Crystal record: Ca2PtAu5Al4 (Cmmm)

This crystal was built from CaPt3Al2 (P6/mmm; itself a constructed crystal) by replacing 83.3% of the Pt by Au in an ordered pattern.

Method
r2SCAN: meta-GGA DFT, gave the structure
HSE06: hybrid DFT, relaxed for itself
PBEsol: plane-wave DFT, relaxed for itself

Computing times, on virtual CPUs of a shared AMD EPYC server
Method | k-points | One run
r2SCAN | 6×6×4 | 83 s on 1 CPU
PBEsol | 6×6×4 | 57 s on 1 CPU
r2SCAN+D3(BJ)-ATM | 6×6×4 | 52 s on 1 CPU
HSE06 | 6×6×4 | 64 s on 6 CPUs
One run is the wall time to compute the 12-atom cell from scratch, at fixed geometry with those k-points, plus any analysis of its bands, orbitals and charges, which differs between methods.

A machine-learned potential finds that this structure, once disturbed, distorts and gains at least 10 meV per atom. HSE06 tends to make a metal's bands too wide and its moments too large, so a GGA is often nearer to measurement. The density of states is a broadened average over interpolated bands, and can be 20% or more from the value at the Fermi level itself.

Properties
Property | Method and value
Formation energy (eV/atom) | r2SCAN gives −0.658, HSE06 gives −0.649, PBEsol gives −0.633
Volume per atom (Å³) | r2SCAN gives 19.09, HSE06 gives 19.21, PBEsol gives 18.80
Bulk modulus (GPa) | PBEsol gives 111
Density of states within 0.4 eV of E_F (states/eV per atom) | r2SCAN gives 0.40, HSE06 gives 0.34, PBEsol gives 0.42

It has no band gap in r2SCAN. It has none in HSE06 either.

Stability
At 0 K, r2SCAN finds no imaginary vibration at the zone centre, though the machine-learned potential PET-OMAD-S finds it unstable, with imaginary vibration in a supercell of 48 atoms (down to 31i cm⁻¹).

Structure
data_Ca2PtAu5Al4
_symmetry_space_group_name_H-M 'Cmmm'
_symmetry_Int_Tables_number 65
_cell_length_a 5.779
_cell_length_b 9.649
_cell_length_c 8.219
_cell_angle_alpha 90
_cell_angle_beta 90
_cell_angle_gamma 90
loop_
_atom_site_label
_atom_site_fract_x
_atom_site_fract_y
_atom_site_fract_z
Al1 0 0.3391 0.2533
Ca1 0 0 0.2591
Au1 0.25 0.25 0
Au2 0.25 0.25 0.5
Au3 0 0.5 0
Pt1 0 0.5 0.5